Relaxed structures from a DFT study of Cl substituting for Sc at the coincidence interface of Al3Sc(111) with Ti-terminated TiN(111)

They can include metastable forms and reference structures, such as a clean host or a free molecule. Learned potentials proposed many of the starting structures, and made any amorphous part.

A periodic cell (Al54ClN36Sc17Ti48), relaxed in r2SCAN with the first 36 atoms held:
156
Lattice="8.6688 5.0049 0 -8.6688 5.0049 0 0 0 23.9776" pbc="T T T"
N -1.446 0.846 19.349
N 1.444 0.838 19.344
N -2.883 3.336 19.349
N -0.008 3.336 19.349
N 2.896 3.336 19.349
N 5.771 3.336 19.349
N -1.446 5.843 19.344
N 4.334 5.843 19.344
N -4.335 5.851 19.349
N 1.444 5.851 19.349
N 0.007 8.341 19.349
N 2.882 8.341 19.349
Ti 0.006 0.008 20.512
Ti 1.444 2.498 20.512
Ti -5.787 5.013 20.512
Ti -2.884 5.012 20.512
Ti -0.008 5.012 20.512
Ti 2.896 5.012 20.512
Ti 5.772 5.012 20.512
Ti -1.446 7.503 20.512
Ti 4.334 7.503 20.512
Ti -1.446 2.506 20.576
Ti 4.334 2.506 20.576
Ti 1.444 7.511 20.576
Al 0.046 1.645 22.808
Al 2.842 1.645 22.808
Al -7.225 4.228 22.808
Al -1.446 4.228 22.808
Al 4.334 4.228 22.808
Al -2.844 6.65 22.808
Al -0.047 6.65 22.808
Al 5.732 6.65 22.808
Al 2.936 6.65 22.808
Sc -4.335 4.174 23
Sc 1.444 4.174 23
Sc 7.223 4.174 23
Al 0.018 0.015 1.309
Sc -1.446 2.506 1.291
Al 1.444 2.482 1.308
Sc 4.336 2.506 1.291
Al -5.797 5.019 1.31
Al -2.873 5.019 1.304
Al -0.016 5.017 1.306
Al 2.907 5.018 1.304
Al 5.764 5.019 1.306
Al -1.444 7.488 1.303
Sc 1.445 7.509 1.29
Al 4.333 7.488 1.303
Al -1.445 0.844 3.685
Sc 1.444 0.838 3.687
Al -2.888 3.339 3.681
Al -0.005 3.337 3.686
Al 2.893 3.337 3.685
Al 5.775 3.339 3.682
Al -4.337 5.849 3.685
Sc -1.446 5.843 3.662
Al 1.444 5.847 3.682
Sc 4.334 5.843 3.663
Al 0.005 8.344 3.685
Al 2.883 8.344 3.686
Al -2.884 1.677 6.04
Al -1.446 4.168 6.04
Al 4.332 4.168 6.04
Al -2.899 6.682 6.04
Al 0.006 6.683 6.039
Al 2.881 6.683 6.04
Al -0.003 1.674 6.076
Al 2.889 1.674 6.075
Al -7.226 4.175 6.076
Sc -4.341 4.18 6.066
Sc 1.443 4.171 6.066
Sc 7.227 4.179 6.066
Al -4.345 2.538 8.406
Sc -1.464 2.518 8.427
Sc 4.348 2.518 8.427
Al -2.919 5.004 8.405
Al 0.016 4.992 8.405
Al 2.868 4.991 8.405
Al 5.803 5.005 8.405
Al -1.44 7.543 8.406
Sc 1.442 7.497 8.428
Al 0.013 0.014 8.537
Al 1.442 2.493 8.538
Al -5.798 5.02 8.536
Sc -1.447 5.846 10.666
Sc 4.332 5.847 10.667
Al -5.734 3.318 10.85
Al 0 3.397 10.85
Al 2.885 3.397 10.849
Al -4.292 5.819 10.848
Al 7.177 5.818 10.848
Al -0.049 8.323 10.849
Al -2.95 3.376 10.859
Al 5.836 3.377 10.86
Al 1.442 5.779 10.859
Cl 1.443 0.839 11.478
Ti -1.481 2.528 13.112
Ti 4.367 2.528 13.112
Ti 1.443 7.474 13.113
Ti 0.011 0.013 13.168
Ti -4.348 2.523 13.151
Ti 1.444 2.493 13.168
Ti -5.793 5.018 13.169
Ti -2.91 5.013 13.151
Ti 0.007 4.992 13.151
Ti 2.881 4.992 13.151
Ti 5.798 5.013 13.151
Ti -1.433 7.529 13.152
N -2.89 1.677 14.326
N -0.015 1.681 14.334
N 2.902 1.681 14.334
N -4.334 4.175 14.331
N -1.449 4.174 14.326
N 1.444 4.178 14.331
N 4.336 4.173 14.326
N 7.221 4.175 14.33
N -2.892 6.682 14.326
N 0.002 6.677 14.326
N 2.885 6.677 14.326
N 1.444 9.165 14.333
Ti -1.446 5.843 15.549
Ti 4.333 5.843 15.549
Ti -1.445 0.837 15.555
Ti 1.444 0.838 15.579
Ti -5.779 3.342 15.556
Ti -2.887 3.339 15.563
Ti 0.001 3.341 15.555
Ti 2.887 3.34 15.556
Ti 5.775 3.339 15.562
Ti -4.335 5.842 15.555
Ti 1.444 5.848 15.562
Ti -0.002 8.347 15.556
N -0.001 0.005 16.838
N -4.337 2.507 16.836
N -1.448 2.508 16.838
N 1.444 2.507 16.838
N 4.335 2.508 16.838
N -5.78 5.009 16.838
N -2.892 5.011 16.835
N -0.001 5.008 16.836
N 2.889 5.007 16.836
N 5.78 5.011 16.836
N -1.444 7.512 16.836
N 1.444 7.51 16.839
Ti -2.895 1.672 18.115
Ti -0.002 1.673 18.117
Ti 2.889 1.673 18.117
Ti -7.225 4.174 18.118
Ti -4.337 4.176 18.117
Ti -1.447 4.179 18.116
Ti 1.444 4.174 18.117
Ti 4.334 4.179 18.115
Ti 7.224 4.176 18.117
Ti -2.887 6.677 18.115
Ti -0.004 6.675 18.116
Ti 2.891 6.675 18.115

A slab (Al54ClN36Sc17Ti48, net moment 6.6 μB), relaxed in r2SCAN with the first 36 atoms held:
156
Lattice="8.6688 5.0049 0 -8.6688 5.0049 0 0 0 34.71" pbc="T T F"
N -1.446 0.846 12.681
N 1.444 0.838 12.676
N -2.883 3.336 12.681
N -0.008 3.336 12.681
N 2.896 3.336 12.681
N 5.771 3.336 12.681
N -1.446 5.843 12.676
N 4.333 5.843 12.676
N -4.336 5.851 12.681
N 1.444 5.851 12.681
N 0.006 8.341 12.681
N 2.881 8.341 12.681
Ti 0.006 0.007 13.844
Ti 1.444 2.498 13.844
Ti -5.787 5.012 13.844
Ti -2.884 5.012 13.844
Ti -0.008 5.012 13.844
Ti 2.895 5.012 13.844
Ti 5.772 5.012 13.844
Ti -1.446 7.503 13.844
Ti 4.333 7.503 13.844
Ti -1.446 2.506 13.908
Ti 4.334 2.506 13.908
Ti 1.444 7.511 13.908
Al 0.046 1.645 16.14
Al 2.842 1.645 16.14
Al -7.225 4.228 16.14
Al -1.446 4.228 16.14
Al 4.334 4.228 16.14
Al -2.844 6.65 16.14
Al -0.048 6.65 16.14
Al 5.732 6.65 16.14
Al 2.935 6.65 16.14
Sc -4.336 4.174 16.332
Sc 1.444 4.174 16.332
Sc 7.223 4.174 16.332
Cl 1.444 0.837 4.652
Ti -4.34 2.506 6.503
Ti -1.469 2.519 6.506
Ti 1.444 2.512 6.497
Ti 4.358 2.519 6.506
Ti -5.773 5.004 6.498
Ti -2.894 5.011 6.503
Ti -0.002 5.002 6.503
Ti 2.891 5.002 6.503
Ti 5.783 5.011 6.503
Ti 8.662 5.004 6.498
Ti -1.44 7.511 6.503
Ti 1.445 7.482 6.507
N -0.002 1.672 7.645
N 2.89 1.672 7.645
N -7.225 4.173 7.644
N -2.893 1.673 7.67
N -4.325 4.168 7.665
N -1.448 4.176 7.67
N 1.444 4.186 7.665
N 4.336 4.176 7.67
N 7.213 4.168 7.665
N -2.888 6.678 7.671
N -0.001 6.673 7.671
N 2.889 6.673 7.671
Ti -1.44 0.837 8.89
Ti 1.444 0.837 8.887
Ti -5.782 3.345 8.89
Ti -2.893 3.341 8.898
Ti 0.003 3.335 8.89
Ti 2.885 3.335 8.89
Ti 5.781 3.341 8.898
Ti -4.341 5.841 8.89
Ti -1.446 5.842 8.893
Ti 1.444 5.839 8.899
Ti 4.334 5.842 8.893
Ti 0.002 8.35 8.89
N 0 0.004 10.171
N -4.337 2.508 10.174
N -1.446 2.506 10.176
N 1.444 2.505 10.171
N 4.334 2.506 10.176
N -5.781 5.009 10.171
N -2.893 5.009 10.174
N 0 5.005 10.174
N 2.888 5.006 10.174
N 5.781 5.009 10.174
N -1.444 7.513 10.174
N 1.444 7.51 10.176
Ti -2.891 1.671 11.452
Ti 0 1.671 11.45
Ti 2.887 1.671 11.45
Ti -7.225 4.176 11.45
Ti -4.336 4.175 11.452
Ti -1.445 4.176 11.452
Ti 1.444 4.174 11.452
Ti 4.332 4.176 11.452
Ti 7.223 4.175 11.452
Ti -2.89 6.676 11.452
Ti -0.002 6.677 11.452
Ti 2.89 6.677 11.452
Al 0.017 0.017 18.61
Sc -1.446 2.507 18.59
Al 1.443 2.483 18.61
Sc 4.334 2.507 18.591
Al -5.798 5.021 18.612
Al -2.872 5.022 18.609
Al -0.018 5.021 18.61
Al 2.906 5.022 18.609
Al 5.761 5.021 18.611
Al -1.446 7.488 18.607
Sc 1.443 7.511 18.591
Al 4.332 7.488 18.608
Al -1.447 0.846 20.984
Sc 1.442 0.841 20.971
Al -5.786 3.342 20.985
Al -2.89 3.343 20.981
Al -0.005 3.342 20.984
Al 2.889 3.342 20.983
Al 5.773 3.343 20.982
Sc -1.448 5.846 20.966
Sc 4.332 5.846 20.965
Al -4.338 5.851 20.984
Al 1.443 5.851 20.981
Al -0.001 8.348 20.983
Al -2.889 1.675 23.335
Al 2.885 1.676 23.35
Al -1.444 4.178 23.337
Al 4.326 4.179 23.336
Al -2.897 6.679 23.338
Al -0.006 6.688 23.337
Al 2.888 6.688 23.336
Al -0.002 1.677 23.35
Al -7.228 4.183 23.35
Sc -4.344 4.185 23.361
Sc 1.44 4.174 23.364
Sc 7.225 4.185 23.362
Al -4.347 2.547 25.734
Sc -1.463 2.522 25.664
Sc 4.339 2.523 25.665
Al -2.926 5.008 25.739
Al 0.014 5 25.737
Al 2.862 4.998 25.736
Al 5.8 5.01 25.736
Sc 1.438 7.507 25.665
Al -1.446 7.551 25.735
Al -5.811 5.032 25.85
Al 0.018 0.027 25.854
Al 1.439 2.486 25.854
Sc -1.454 5.858 28.03
Sc 4.325 5.859 28.028
Al -5.7 3.36 28.087
Al 0.033 3.425 28.094
Al 2.839 3.427 28.091
Al -4.305 5.781 28.091
Al 7.175 5.782 28.09
Al -0.097 8.361 28.091
Al -2.89 3.35 28.196
Al 5.761 3.351 28.199
Al 1.437 5.868 28.198

A slab (Al54ClN36Sc17Ti48, net moment 7.5 μB), relaxed in r2SCAN with the first 36 atoms held:
156
Lattice="8.6688 5.0049 0 -8.6688 5.0049 0 0 0 34.71" pbc="T T F"
N -1.446 0.846 12.681
N 1.444 0.838 12.676
N -2.883 3.336 12.681
N -0.008 3.336 12.681
N 2.896 3.336 12.681
N 5.771 3.336 12.681
N -1.446 5.843 12.676
N 4.333 5.843 12.676
N -4.336 5.851 12.681
N 1.444 5.851 12.681
N 0.006 8.341 12.681
N 2.881 8.341 12.681
Ti 0.006 0.007 13.844
Ti 1.444 2.498 13.844
Ti -5.787 5.012 13.844
Ti -2.884 5.012 13.844
Ti -0.008 5.012 13.844
Ti 2.895 5.012 13.844
Ti 5.772 5.012 13.844
Ti -1.446 7.503 13.844
Ti 4.333 7.503 13.844
Ti -1.446 2.506 13.908
Ti 4.334 2.506 13.908
Ti 1.444 7.511 13.908
Al 0.046 1.645 16.14
Al 2.842 1.645 16.14
Al -7.225 4.228 16.14
Al -1.446 4.228 16.14
Al 4.334 4.228 16.14
Al -2.844 6.65 16.14
Al -0.048 6.65 16.14
Al 5.732 6.65 16.14
Al 2.935 6.65 16.14
Sc -4.336 4.174 16.332
Sc 1.444 4.174 16.332
Sc 7.223 4.174 16.332
Ti 0 0.002 6.499
Ti -4.335 2.505 6.499
Ti -1.445 2.505 6.501
Ti 1.445 2.505 6.499
Ti 4.334 2.505 6.501
Ti -5.78 5.007 6.499
Ti -2.89 5.007 6.499
Ti 0 5.007 6.499
Ti 2.889 5.007 6.499
Ti 5.779 5.007 6.499
Ti -1.445 7.51 6.499
Ti 1.445 7.51 6.501
N -2.89 1.672 7.662
N -0.001 1.672 7.663
N 2.889 1.672 7.662
N -7.225 4.174 7.662
N -4.335 4.174 7.662
N -1.445 4.174 7.662
N 1.444 4.174 7.662
N 4.334 4.174 7.662
N 7.223 4.174 7.662
N -2.89 6.676 7.663
N -0.001 6.677 7.662
N 2.889 6.676 7.663
Ti -1.446 0.837 8.893
Ti 1.444 0.837 8.891
Ti -5.78 3.34 8.893
Ti -2.891 3.34 8.894
Ti 0 3.34 8.893
Ti 2.888 3.34 8.893
Ti 5.779 3.34 8.893
Ti -4.335 5.842 8.893
Ti -1.446 5.842 8.891
Ti 1.444 5.842 8.893
Ti 4.334 5.842 8.891
Ti -0.001 8.345 8.893
N -0.002 0.003 10.173
N -4.335 2.507 10.173
N -1.446 2.506 10.175
N 1.444 2.507 10.173
N 4.334 2.506 10.175
N -5.779 5.008 10.173
N -2.891 5.008 10.173
N 0 5.008 10.173
N 2.888 5.008 10.173
N 5.779 5.008 10.173
N -1.446 7.512 10.173
N 1.444 7.511 10.175
Ti -2.892 1.671 11.452
Ti 0 1.671 11.452
Ti 2.887 1.671 11.452
Ti -7.225 4.176 11.451
Ti -4.335 4.175 11.453
Ti -1.446 4.176 11.451
Ti 1.444 4.175 11.453
Ti 4.333 4.176 11.452
Ti 7.223 4.175 11.453
Ti -2.889 6.676 11.451
Ti -0.002 6.676 11.451
Ti 2.89 6.676 11.451
Al 0.018 0.019 18.612
Sc -1.447 2.509 18.591
Al 1.443 2.485 18.612
Sc 4.335 2.508 18.592
Al -5.8 5.022 18.613
Al -2.873 5.023 18.608
Al -0.02 5.022 18.608
Al 2.908 5.023 18.607
Al 5.761 5.022 18.61
Al -1.445 7.491 18.608
Sc 1.443 7.513 18.593
Al 4.332 7.491 18.609
Al -1.447 0.846 20.982
Sc 1.442 0.844 20.98
Al -5.787 3.344 20.987
Al -2.894 3.344 20.983
Al -0.007 3.342 20.98
Al 2.891 3.342 20.98
Al 5.776 3.344 20.984
Sc -1.447 5.847 20.962
Sc 4.331 5.847 20.962
Al -4.337 5.851 20.982
Al 1.443 5.853 20.975
Al 0.001 8.35 20.986
Al -2.894 1.677 23.333
Al -1.449 4.184 23.332
Sc 1.441 4.178 23.34
Al 4.331 4.185 23.331
Al -2.892 6.681 23.336
Al 0.001 6.69 23.333
Al 2.881 6.69 23.332
Al -0.007 1.688 23.354
Al 2.891 1.689 23.352
Al -7.228 4.188 23.369
Sc -4.355 4.189 23.362
Sc 7.235 4.189 23.363
Al -4.353 2.525 25.691
Sc -1.479 2.531 25.668
Sc 4.357 2.532 25.67
Al -2.919 5.015 25.712
Al 0.018 4.989 25.715
Al 2.859 4.989 25.713
Al 5.794 5.017 25.708
Al -1.439 7.529 25.691
Sc 1.438 7.5 25.695
Al 1.439 2.493 25.815
Al 0.021 0.03 25.888
Al -5.812 5.034 25.886
Al -4.238 5.824 28.037
Al 7.111 5.826 28.032
Sc -1.433 5.855 27.998
Sc 4.306 5.856 27.994
Al -5.706 3.358 28.13
Al 0.035 3.405 28.07
Al 2.841 3.407 28.065
Al 1.44 5.809 28.129
Al -0.093 8.36 28.131
Al -2.936 3.361 28.198
Al 5.807 3.36 28.201
Cl -7.235 4.212 29.72
